Relaxed structures from a DFT study of CCl4 adsorbed on hydroxylated α-Al2O3(0001), with 15.3 bridging OH per nm²

They can include metastable forms and reference structures, such as a clean host or a free molecule. Learned potentials proposed many of the starting structures, and made any amorphous part.

The free adsorbate (CCl4), relaxed in r2SCAN+rVV10:
5
CCl4
C 0 0 0
Cl 1.311 -0.906 -0.775
Cl 0.488 1.691 0.199
Cl -0.347 -0.705 1.588
Cl -1.452 -0.081 -1.012

A slab (Al49CCl4H21O84), relaxed in r2SCAN+rVV10 with the first 35 atoms held:
159
Lattice="12.5758 0 0 -6.2879 10.891 0 0 0 24" pbc="T T F"
Al 0.001 0 5
Al 8.085 1.556 5
Al 3.594 3.112 5
Al -0.897 4.668 5
Al 7.187 6.224 5
Al 2.696 7.78 5
Al -1.796 9.335 5
O 11.002 0.59 5.137
O 1.299 1.069 5.137
O 3.871 1.453 5.137
O 6.511 2.146 5.137
O 9.383 2.625 5.137
O -0.621 3.009 5.137
O 2.019 3.702 5.137
O 4.892 4.181 5.137
O 7.464 4.565 5.137
O -2.472 5.258 5.137
O 0.401 5.737 5.137
O 2.972 6.121 5.137
O 5.612 6.814 5.137
O -4.091 7.293 5.137
O -1.519 7.677 5.137
O 1.121 8.369 5.137
O 3.994 8.848 5.137
O 6.565 9.233 5.137
O -3.37 9.925 5.137
O -0.498 10.404 5.137
O 2.074 10.789 5.137
Al 5.391 1.038 6.002
Al 0.899 2.594 6.002
Al 8.984 4.149 6.002
Al 4.492 5.705 6.002
Al 0.001 7.261 6.002
Al -4.49 8.817 6.002
Al 3.594 10.373 6.002
Al 2.696 0.519 6.281
Al 10.78 2.075 6.281
Al 6.289 3.631 6.281
Al 1.797 5.187 6.281
Al -2.694 6.743 6.281
Al 5.39 8.299 6.281
Al 0.899 9.854 6.281
O 4.275 0.066 7.281
O 6.789 0.559 7.278
O 9.598 0.933 7.279
O -0.216 1.622 7.281
O 2.297 2.115 7.278
O 5.106 2.489 7.278
O 7.869 3.177 7.281
O 10.382 3.671 7.278
O 0.615 4.045 7.279
O 3.377 4.733 7.28
O 5.891 5.227 7.278
O 8.699 5.601 7.279
O -1.115 6.289 7.28
O 1.399 6.782 7.278
O 4.208 7.157 7.278
O 6.97 7.845 7.281
O -3.093 8.338 7.278
O -0.284 8.712 7.279
O 2.479 9.401 7.28
O 4.992 9.895 7.278
O -4.775 10.268 7.279
Al 0.001 -0.001 8.152
Al 8.086 1.555 8.151
Al 3.595 3.111 8.151
Al -0.897 4.667 8.151
Al 7.187 6.223 8.151
Al 2.696 7.778 8.15
Al -1.796 9.334 8.152
Al 5.387 1.038 8.611
Al 0.896 2.594 8.611
Al 8.98 4.15 8.611
Al 4.489 5.706 8.611
Al -0.002 7.263 8.611
Al -4.494 8.819 8.611
Al 3.591 10.374 8.611
O 8.36 0.122 9.463
O 11.185 0.478 9.469
O 1.112 0.964 9.466
O 3.868 1.677 9.463
O 6.695 2.034 9.467
O 9.197 2.521 9.467
O -0.623 3.233 9.465
O 2.202 3.59 9.468
O 4.706 4.075 9.464
O 7.461 4.789 9.464
O -2.29 5.145 9.469
O 0.212 5.632 9.466
O 2.971 6.344 9.46
O 5.795 6.702 9.468
O 8.297 7.189 9.466
O -1.522 7.9 9.463
O 1.306 8.258 9.466
O 3.808 8.743 9.465
O 6.563 9.456 9.464
O -3.187 9.813 9.468
O -0.685 10.299 9.467
Al 2.696 0.517 10.387
Al 10.781 2.074 10.388
Al 6.289 3.629 10.386
Al 1.798 5.186 10.386
Al -2.696 6.741 10.385
Al 5.391 8.298 10.389
Al 0.9 9.854 10.386
Al 12.554 0.021 10.723
Al 8.062 1.577 10.722
Al 3.571 3.131 10.721
Al -0.919 4.686 10.722
Al 7.162 6.244 10.721
Al 2.674 7.801 10.72
Al -1.817 9.356 10.724
O 6.933 0.445 11.606
H 4.823 0.599 11.649
O 9.603 1.101 11.57
O -0.422 1.543 11.629
O 2.446 2 11.61
O 5.113 2.654 11.565
O 7.661 3.098 11.629
O -2.043 3.556 11.614
O 0.621 4.217 11.574
O 3.175 4.653 11.624
O 6.038 5.111 11.61
H 3.928 5.268 11.643
O 8.703 5.768 11.57
O -1.325 6.211 11.624
O 1.553 6.667 11.605
H -0.57 6.825 11.641
O 4.213 7.324 11.568
O 6.763 7.765 11.629
O -2.944 8.224 11.61
H 7.515 8.381 11.649
O -0.274 8.875 11.565
O 2.276 9.329 11.62
O 5.14 9.779 11.611
H 3.03 9.944 11.635
O -4.768 10.434 11.568
O -2.219 10.877 11.629
H 0.331 2.157 11.653
H 8.414 3.713 11.652
H 7.315 0.159 12.439
H 2.84 1.713 12.437
H -1.637 3.266 12.435
H 6.437 4.824 12.435
H 1.961 6.366 12.422
H -2.55 7.946 12.44
H 5.531 9.492 12.439
H 9.77 1.366 12.473
H 5.288 2.905 12.472
H 0.784 4.489 12.478
H 8.858 6.043 12.473
H 4.374 7.566 12.48
H -0.09 9.089 12.479
H -4.599 10.689 12.474
Cl -0.275 6.463 14.536
Cl 1.85 8.406 14.722
Cl 2.456 5.587 14.806
C 1.279 6.832 15.299
Cl 1.12 6.844 17.061

A slab (Al49CCl4H21O84), relaxed in r2SCAN+rVV10 with the first 35 atoms held:
159
Lattice="12.5758 0 0 -6.2879 10.891 0 0 0 24" pbc="T T F"
Al 0.001 0 5
Al 8.085 1.556 5
Al 3.594 3.112 5
Al -0.897 4.668 5
Al 7.187 6.224 5
Al 2.696 7.78 5
Al -1.796 9.335 5
O 11.002 0.59 5.137
O 1.299 1.069 5.137
O 3.871 1.453 5.137
O 6.511 2.146 5.137
O 9.383 2.625 5.137
O -0.621 3.009 5.137
O 2.019 3.702 5.137
O 4.892 4.181 5.137
O 7.464 4.565 5.137
O -2.472 5.258 5.137
O 0.401 5.737 5.137
O 2.972 6.121 5.137
O 5.612 6.814 5.137
O -4.091 7.293 5.137
O -1.519 7.677 5.137
O 1.121 8.369 5.137
O 3.994 8.848 5.137
O 6.565 9.233 5.137
O -3.37 9.925 5.137
O -0.498 10.404 5.137
O 2.074 10.789 5.137
Al 5.391 1.038 6.002
Al 0.899 2.594 6.002
Al 8.984 4.149 6.002
Al 4.492 5.705 6.002
Al 0.001 7.261 6.002
Al -4.49 8.817 6.002
Al 3.594 10.373 6.002
Al 2.696 0.519 6.281
Al 10.78 2.075 6.281
Al 6.289 3.631 6.281
Al 1.797 5.187 6.281
Al -2.694 6.743 6.281
Al 5.39 8.299 6.281
Al 0.899 9.854 6.28
O 4.275 0.066 7.28
O 6.789 0.559 7.278
O 9.598 0.933 7.279
O -0.216 1.622 7.281
O 2.297 2.115 7.278
O 5.107 2.489 7.279
O 7.868 3.177 7.282
O 10.382 3.671 7.279
O 0.615 4.045 7.279
O 3.377 4.733 7.28
O 5.891 5.227 7.278
O 8.7 5.601 7.279
O -1.115 6.289 7.28
O 1.399 6.782 7.277
O 4.208 7.156 7.278
O 6.97 7.845 7.281
O -3.092 8.338 7.278
O -0.284 8.712 7.278
O 2.479 9.401 7.279
O 4.992 9.895 7.278
O -4.775 10.268 7.279
Al 2.696 7.778 8.149
Al 0.001 -0.001 8.151
Al 8.086 1.554 8.152
Al 3.595 3.11 8.151
Al -0.897 4.666 8.15
Al 7.188 6.222 8.151
Al -1.795 9.334 8.15
Al 5.387 1.039 8.611
Al 0.896 2.594 8.612
Al 8.98 4.149 8.612
Al 4.489 5.706 8.611
Al -0.002 7.262 8.61
Al -4.494 8.819 8.611
Al 3.591 10.373 8.611
O 8.36 0.121 9.464
O 11.186 0.478 9.468
O 1.112 0.965 9.466
O 3.869 1.677 9.464
O 6.694 2.033 9.47
O 9.196 2.52 9.468
O -0.623 3.232 9.464
O 2.203 3.59 9.468
O 4.706 4.076 9.467
O 7.462 4.789 9.465
O -2.29 5.145 9.47
O 0.213 5.631 9.466
O 2.971 6.344 9.461
O 5.795 6.701 9.469
O 8.298 7.189 9.466
O -1.522 7.898 9.463
O 1.305 8.258 9.463
O 3.808 8.744 9.465
O 6.563 9.456 9.464
O -3.187 9.813 9.467
O -0.685 10.3 9.464
Al 2.696 0.518 10.387
Al 10.78 2.073 10.387
Al 6.289 3.629 10.388
Al 1.799 5.186 10.388
Al -2.697 6.742 10.386
Al 5.391 8.297 10.387
Al 0.899 9.852 10.385
Al 12.554 0.02 10.723
Al 8.062 1.575 10.725
Al 3.572 3.133 10.723
Al -0.919 4.684 10.72
Al 7.163 6.243 10.722
Al 2.673 7.8 10.718
Al -1.818 9.357 10.721
O 6.941 0.44 11.615
O 9.605 1.099 11.568
O -0.423 1.542 11.629
O 2.446 2 11.61
H 0.332 2.156 11.649
O 5.113 2.654 11.569
O 7.662 3.097 11.63
O -2.043 3.556 11.614
O 0.621 4.212 11.57
O 3.169 4.653 11.629
O 6.04 5.11 11.611
O 8.705 5.77 11.572
O -1.316 6.211 11.625
O 1.544 6.668 11.593
H -0.564 6.83 11.614
O 4.212 7.324 11.57
O 6.764 7.765 11.629
O -2.942 8.224 11.61
H 7.516 8.381 11.648
O -0.277 8.88 11.561
O 2.272 9.319 11.627
O 5.142 9.778 11.611
O -4.768 10.434 11.568
O -2.22 10.877 11.629
H 4.822 0.6 11.653
H 8.415 3.711 11.653
H 3.918 5.272 11.656
H 3.025 9.933 11.651
H 7.345 0.135 12.431
H 2.84 1.716 12.438
H -1.641 3.263 12.435
H 6.438 4.824 12.437
H 1.91 6.406 12.442
H -2.55 7.957 12.444
H 5.54 9.494 12.438
H 9.773 1.352 12.475
H 5.279 2.915 12.474
H 0.801 4.465 12.475
H 8.856 6.05 12.474
H 4.364 7.607 12.472
H -0.115 9.136 12.47
H -4.599 10.691 12.474
Cl -0.349 6.87 14.321
Cl 2.422 7.32 15.006
Cl 0.535 9.528 15.03
C 0.744 7.79 15.358
Cl 0.395 7.476 17.066

A slab (Al49CCl4H21O84), relaxed in r2SCAN+rVV10 with the first 35 atoms held:
159
Lattice="12.5758 0 0 -6.2879 10.891 0 0 0 24" pbc="T T F"
Al 0.001 0 5
Al 8.085 1.556 5
Al 3.594 3.112 5
Al -0.897 4.668 5
Al 7.187 6.224 5
Al 2.696 7.78 5
Al -1.796 9.335 5
O 11.002 0.59 5.137
O 1.299 1.069 5.137
O 3.871 1.453 5.137
O 6.511 2.146 5.137
O 9.383 2.625 5.137
O -0.621 3.009 5.137
O 2.019 3.702 5.137
O 4.892 4.181 5.137
O 7.464 4.565 5.137
O -2.472 5.258 5.137
O 0.401 5.737 5.137
O 2.972 6.121 5.137
O 5.612 6.814 5.137
O -4.091 7.293 5.137
O -1.519 7.677 5.137
O 1.121 8.369 5.137
O 3.994 8.848 5.137
O 6.565 9.233 5.137
O -3.37 9.925 5.137
O -0.498 10.404 5.137
O 2.074 10.789 5.137
Al 5.391 1.038 6.002
Al 0.899 2.594 6.002
Al 8.984 4.149 6.002
Al 4.492 5.705 6.002
Al 0.001 7.261 6.002
Al -4.49 8.817 6.002
Al 3.594 10.373 6.002
Al 2.696 0.519 6.281
Al 10.78 2.075 6.281
Al 6.289 3.631 6.281
Al 1.797 5.187 6.281
Al -2.694 6.743 6.281
Al 5.39 8.298 6.281
Al 0.899 9.854 6.281
O 4.276 0.066 7.281
O 6.789 0.559 7.278
O 9.598 0.933 7.28
O -0.216 1.621 7.281
O 2.297 2.115 7.277
O 5.107 2.489 7.278
O 7.868 3.177 7.281
O 10.382 3.671 7.278
O 0.614 4.045 7.278
O 3.377 4.733 7.28
O 5.891 5.227 7.278
O 8.699 5.601 7.279
O -1.115 6.289 7.28
O 1.399 6.783 7.278
O 4.208 7.157 7.279
O 6.97 7.845 7.281
O -3.092 8.339 7.278
O -0.283 8.713 7.279
O 2.479 9.401 7.281
O 4.992 9.895 7.279
O -4.775 10.268 7.279
Al 3.595 3.11 8.149
Al -0.897 4.667 8.15
Al 0.002 -0.001 8.151
Al 8.086 1.555 8.151
Al 7.187 6.223 8.151
Al 2.696 7.778 8.152
Al -1.795 9.334 8.151
Al 5.388 1.038 8.611
Al 0.896 2.594 8.611
Al 8.98 4.151 8.611
Al 4.489 5.706 8.611
Al -0.003 7.263 8.611
Al -4.493 8.818 8.612
Al 3.591 10.373 8.612
O 8.361 0.121 9.465
O 11.185 0.478 9.471
O 1.111 0.964 9.466
O 3.87 1.677 9.462
O 6.694 2.034 9.469
O 9.196 2.521 9.467
O -0.624 3.231 9.463
O 2.203 3.591 9.463
O 4.706 4.077 9.465
O 7.462 4.789 9.464
O -2.289 5.146 9.467
O 0.213 5.633 9.463
O 2.97 6.345 9.463
O 5.796 6.702 9.468
O 8.298 7.188 9.466
O -1.521 7.901 9.464
O 1.305 8.257 9.47
O 3.807 8.744 9.468
O 6.563 9.456 9.464
O -3.187 9.814 9.468
O -0.684 10.3 9.467
Al 2.698 0.518 10.388
Al 10.778 2.074 10.386
Al 6.289 3.63 10.387
Al 1.797 5.185 10.384
Al -2.693 6.742 10.387
Al 5.39 8.296 10.388
Al 0.9 9.853 10.388
Al 12.556 0.017 10.721
Al 8.061 1.576 10.722
Al 3.572 3.133 10.719
Al -0.92 4.69 10.72
Al 7.164 6.244 10.723
Al 2.672 7.798 10.725
Al -1.818 9.357 10.723
O 6.939 0.443 11.612
O 9.604 1.103 11.573
O -0.417 1.544 11.627
O 2.443 2.001 11.595
H 0.335 2.163 11.617
O 5.111 2.656 11.57
O 7.662 3.098 11.629
O -2.044 3.557 11.61
H 8.414 3.714 11.648
O 0.621 4.215 11.56
O 3.17 4.652 11.626
O 6.04 5.111 11.611
O 8.706 5.767 11.568
O -1.321 6.209 11.628
O 1.552 6.664 11.615
O 4.215 7.323 11.568
O 6.764 7.766 11.629
O -2.944 8.223 11.61
H 7.518 8.379 11.649
O -0.277 8.878 11.569
O 2.272 9.321 11.63
O 5.144 9.78 11.614
O -4.768 10.435 11.57
O -2.221 10.877 11.629
H 4.817 0.604 11.656
H 3.924 5.266 11.651
H -0.568 6.824 11.652
H 3.026 9.935 11.653
H 7.337 0.157 12.437
H 2.808 1.74 12.443
H -1.651 3.291 12.444
H 6.438 4.827 12.437
H 1.958 6.357 12.43
H -2.549 7.939 12.438
H 5.544 9.487 12.436
H 9.755 1.383 12.475
H 5.265 2.936 12.472
H 0.778 4.48 12.467
H 8.875 6.024 12.474
H 4.383 7.575 12.476
H -0.111 9.141 12.474
H -4.588 10.687 12.475
Cl 0.552 2.28 14.338
Cl 3.309 2.823 15.009
Cl 1.363 4.979 14.983
C 1.62 3.254 15.351
Cl 1.279 2.973 17.066

A slab (Al49CCl4H21O84), relaxed in r2SCAN+rVV10 with the first 35 atoms held:
159
Lattice="12.5758 0 0 -6.2879 10.891 0 0 0 24" pbc="T T F"
Al 0.001 0 5
Al 8.085 1.556 5
Al 3.594 3.112 5
Al -0.897 4.668 5
Al 7.187 6.224 5
Al 2.696 7.78 5
Al -1.796 9.335 5
O 11.002 0.59 5.137
O 1.299 1.069 5.137
O 3.871 1.453 5.137
O 6.511 2.146 5.137
O 9.383 2.625 5.137
O -0.621 3.009 5.137
O 2.019 3.702 5.137
O 4.892 4.181 5.137
O 7.464 4.565 5.137
O -2.472 5.258 5.137
O 0.401 5.737 5.137
O 2.972 6.121 5.137
O 5.612 6.814 5.137
O -4.091 7.293 5.137
O -1.519 7.677 5.137
O 1.121 8.369 5.137
O 3.994 8.848 5.137
O 6.565 9.233 5.137
O -3.37 9.925 5.137
O -0.498 10.404 5.137
O 2.074 10.789 5.137
Al 5.391 1.038 6.002
Al 0.899 2.594 6.002
Al 8.984 4.149 6.002
Al 4.492 5.705 6.002
Al 0.001 7.261 6.002
Al -4.49 8.817 6.002
Al 3.594 10.373 6.002
Al 2.696 0.519 6.281
Al 10.78 2.075 6.281
Al 6.289 3.631 6.281
Al 1.797 5.187 6.281
Al -2.694 6.743 6.281
Al 5.39 8.299 6.281
Al 0.899 9.854 6.281
O 4.275 0.065 7.281
O 6.789 0.559 7.278
O 9.598 0.933 7.279
O -0.216 1.621 7.279
O 2.297 2.116 7.278
O 5.107 2.489 7.278
O 7.868 3.177 7.281
O 10.381 3.671 7.277
O 0.615 4.045 7.278
O 3.377 4.733 7.281
O 5.89 5.227 7.279
O 8.699 5.601 7.279
O -1.115 6.289 7.28
O 1.399 6.783 7.278
O 4.208 7.156 7.28
O 6.97 7.845 7.281
O -3.092 8.338 7.278
O -0.283 8.712 7.279
O 2.479 9.4 7.281
O 4.992 9.894 7.278
O -4.775 10.268 7.278
Al 3.595 3.11 8.149
Al -0.897 4.667 8.15
Al 0.002 -0.001 8.15
Al 8.086 1.554 8.152
Al 7.188 6.222 8.152
Al 2.696 7.778 8.152
Al -1.795 9.334 8.151
Al 5.388 1.038 8.611
Al 0.896 2.595 8.611
Al 8.98 4.15 8.611
Al 4.489 5.706 8.612
Al -0.003 7.262 8.611
Al -4.494 8.817 8.611
Al 3.591 10.373 8.612
O 8.36 0.12 9.464
O 11.186 0.477 9.467
O 1.112 0.964 9.463
O 3.869 1.676 9.46
O 6.695 2.033 9.468
O 9.197 2.521 9.467
O -0.624 3.232 9.46
O 2.204 3.591 9.469
O 4.706 4.076 9.468
O 7.461 4.788 9.464
O -2.29 5.145 9.468
O 0.212 5.633 9.463
O 2.97 6.343 9.466
O 5.795 6.701 9.47
O 8.298 7.187 9.466
O -1.522 7.9 9.463
O 1.305 8.257 9.468
O 3.807 8.743 9.467
O 6.564 9.456 9.464
O -3.188 9.812 9.468
O -0.684 10.299 9.466
Al 2.696 0.516 10.384
Al 10.781 2.073 10.386
Al 6.291 3.628 10.387
Al 1.794 5.186 10.387
Al -2.694 6.741 10.387
Al 5.391 8.297 10.388
Al 0.9 9.852 10.388
Al 12.554 0.02 10.721
Al 8.064 1.575 10.723
Al 3.574 3.129 10.719
Al -0.924 4.687 10.719
Al 7.164 6.244 10.723
Al 2.673 7.799 10.723
Al -1.819 9.356 10.723
O 6.939 0.443 11.611
H 4.818 0.602 11.649
O 9.606 1.099 11.569
O -0.421 1.542 11.626
O 2.444 1.997 11.598
H 0.333 2.156 11.647
O 5.113 2.652 11.566
O 7.662 3.097 11.63
O -2.04 3.552 11.615
O 0.618 4.215 11.56
O 3.179 4.654 11.633
O 6.04 5.11 11.611
H 3.932 5.27 11.644
O 8.706 5.765 11.568
O -1.322 6.208 11.628
O 1.546 6.667 11.608
H -0.569 6.822 11.649
O 4.214 7.322 11.57
O 6.763 7.765 11.63
O -2.944 8.222 11.61
O -0.278 8.879 11.569
O 2.272 9.32 11.63
O 5.141 9.778 11.61
O -4.77 10.437 11.572
O -2.221 10.877 11.627
H 8.415 3.711 11.653
H 7.516 8.38 11.654
H 3.025 9.935 11.651
H 7.335 0.157 12.438
H 2.819 1.715 12.435
H -1.619 3.257 12.427
H 6.436 4.822 12.437
H 1.92 6.39 12.447
H -2.548 7.938 12.437
H 5.538 9.497 12.438
H 9.777 1.361 12.473
H 5.289 2.89 12.475
H 0.757 4.472 12.471
H 8.875 6.025 12.473
H 4.379 7.587 12.474
H -0.111 9.138 12.474
H -4.612 10.732 12.468
Cl 2.303 3.748 14.327
Cl 1.283 1.132 15.025
Cl -0.486 3.433 15.004
C 1.165 2.874 15.359
Cl 1.524 3.166 17.068
